Relaxed surfaces of Co6GaB2 (Immm)

Miller indices refer to the conventional cell with roughly a = 6.7 Å, b = 6.9 Å, c = 7.5 Å. A slab's termination, or an adsorbate's site, needn't be the most stable one. Unless it was free, the lattice is the bulk crystal's, which may come from another functional.

A (130) slab (20 B, 60 Co and 10 Ga atoms, net moment 80 μB), relaxed in r2SCAN with the first 36 atoms held:
90
Lattice="7.5645 0 0 -3.7823 10.5979 0 0 0 25.6393" pbc="T T F"
Co 1.818 1.754 10.803
Co 5.747 1.754 10.803
B -0.892 5.377 11.067
B 0.892 5.377 11.067
Co -1.818 9 11.331
Co 1.818 9 11.331
Co 2.407 4.129 11.494
Co 5.158 4.129 11.494
Co 3.782 10.517 11.544
Co 0 7.095 11.868
B 3.782 5.702 12.019
Ga 0 2.213 12.148
Ga 3.782 2.213 12.148
B 0 9.323 12.276
Co 3.782 7.93 12.427
Co 2.407 0.298 12.801
Co 5.158 0.298 12.801
Co 0 4.508 12.751
Co -1.964 6.025 12.964
Co 1.964 6.025 12.964
B -2.891 9.647 13.228
B 2.891 9.647 13.228
Co 1.818 2.672 13.492
Co 5.747 2.672 13.492
Co 3.782 4.189 13.704
Co -1.376 8.399 13.654
Co 1.376 8.399 13.654
Co 0 0.767 14.029
B 0 9.972 14.179
Ga 0 6.484 14.308
Ga 3.782 6.484 14.308
B 0 2.995 14.437
Co 3.782 1.602 14.588
Co 3.782 8.778 14.912
Co -1.376 4.568 14.962
Co 1.376 4.568 14.962
Co 1.819 0.243 7.148
Co 5.745 0.243 7.148
Co 3.782 1.764 7.329
Ga 3.782 4.125 7.474
Co 3.782 9.252 7.617
B 0 0.762 8.014
Co 0 9.958 8.133
Co 1.354 2.283 8.502
Co 6.21 2.283 8.502
Co 3.782 6.387 8.47
Co -1.817 7.976 8.463
Co 1.817 7.976 8.463
B 2.894 1.088 8.979
B 4.67 1.088 8.979
Co 1.957 4.749 9.155
Co 5.608 4.749 9.155
Co 0 6.179 9.372
Co -2.385 10.405 9.424
Co 2.385 10.405 9.424
Co 3.782 2.883 9.655
B 0 1.404 9.844
Ga 0 8.472 9.929
Ga 3.782 8.471 9.94
Co 0 3.692 10.132
B 3.782 5.048 10.176
Co 3.782 0.2 10.623
Co 2.394 6.629 10.666
Co 5.171 6.629 10.666
Co -1.776 10.353 15.168
Co 1.776 10.353 15.168
B 2.884 3.302 15.35
B 4.68 3.302 15.35
Co -1.922 6.923 15.613
Co 1.922 6.923 15.613
Co 1.338 2.085 15.793
Co 6.227 2.085 15.793
Co 0 8.648 15.912
Co 3.782 5.059 16.165
B 0 3.622 16.314
B 3.782 7.252 16.476
Ga 0 0.184 16.572
Ga 3.782 0.285 16.872
Co 0 5.72 16.867
Co 3.782 2.611 16.975
Co -2.43 8.781 17.041
Co 2.43 8.781 17.041
Co 1.782 4.042 17.256
Co 5.783 4.042 17.256
B -0.879 7.497 17.316
B 0.879 7.497 17.316
Co 2.459 6.401 17.889
Co 5.105 6.401 17.889
B 3.782 7.865 18.157
Ga 3.782 4.47 18.593

A (310) slab (20 B, 60 Co and 10 Ga atoms, net moment 80.2 μB), relaxed in r2SCAN with the first 38 atoms held:
90
Lattice="7.5645 0 0 -3.7823 10.8041 0 0 0 25.9094" pbc="T T F"
B 2.891 1.188 10.835
B 4.674 1.188 10.835
B 0 2.144 11.146
Co 3.782 6.875 11.249
Co 1.818 3.093 11.455
Co 5.747 3.093 11.455
Co -1.376 8.109 11.7
Co 1.376 8.109 11.7
Co 0 10.32 11.729
Ga 0 4.444 11.895
Ga 3.782 4.444 11.895
Co 1.376 0.779 12.09
Co 6.189 0.779 12.09
Co 3.782 9.372 12.061
Co -1.818 5.795 12.335
Co 1.818 5.795 12.335
Co 3.782 2.013 12.541
B 0 6.745 12.644
B 2.891 7.701 12.955
B 4.674 7.701 12.955
B 0 8.657 13.266
Co 0 2.584 13.368
Co -1.818 9.607 13.575
Co 1.818 9.607 13.575
Co 2.407 3.818 13.819
Co 5.158 3.818 13.819
Co 3.782 6.029 13.848
Ga 0 0.153 14.014
Ga 3.782 0.153 14.014
Co 0 5.081 14.181
Co -1.376 7.293 14.209
Co 1.376 7.293 14.209
Co 1.964 1.504 14.454
Co 5.6 1.504 14.454
Co 3.782 8.526 14.661
B 3.782 2.454 14.763
B -0.892 3.41 15.074
B 0.892 3.41 15.074
Co 0 4.609 7.223
Co 2.517 5.746 7.621
Co 5.048 5.746 7.621
Co 0 6.981 7.865
Co 1.898 3.497 8.28
Co 5.666 3.497 8.28
B 3.782 4.438 8.481
B -0.91 5.476 8.777
B 0.91 5.476 8.777
B 3.782 6.423 9.089
Co 3.782 0.496 9.197
Co -1.939 7.356 9.406
Co 1.939 7.356 9.406
Ga 3.782 8.82 9.481
Co 1.316 1.575 9.65
Co 6.248 1.575 9.65
Co 0 3.717 9.587
Ga 0 8.804 9.57
Co 3.782 2.836 9.819
Co 2.396 5.061 10.054
Co 5.169 5.061 10.054
Co -1.939 10.063 10.262
Co 1.939 10.063 10.262
B 0 0.198 10.528
Co 0 6.311 10.473
B 3.782 4.346 15.388
Co 0 9.076 15.441
Co 1.958 5.345 15.631
Co 5.607 5.345 15.631
Co -2.384 10.378 15.886
Co 2.384 10.378 15.886
Co 0 1.751 16.023
Co 3.782 0.811 16.261
Co 2.436 2.998 16.298
Co 5.129 2.998 16.298
Ga 0 6.613 16.338
Ga 3.782 6.592 16.439
Co -1.938 8.063 16.487
Co 1.938 8.063 16.487
Co 0 4.215 16.632
B 3.782 8.985 16.819
B -0.908 9.97 17.159
B 0.908 9.97 17.159
B 0 0.11 17.406
Co 1.797 1.084 17.746
Co 5.767 1.084 17.746
Co 0 8.43 18.034
Ga 3.782 2.396 18.252
Ga 0 2.644 18.346
Co -2.506 9.608 18.302
Co 2.506 9.608 18.302
Co 0 10.776 18.746
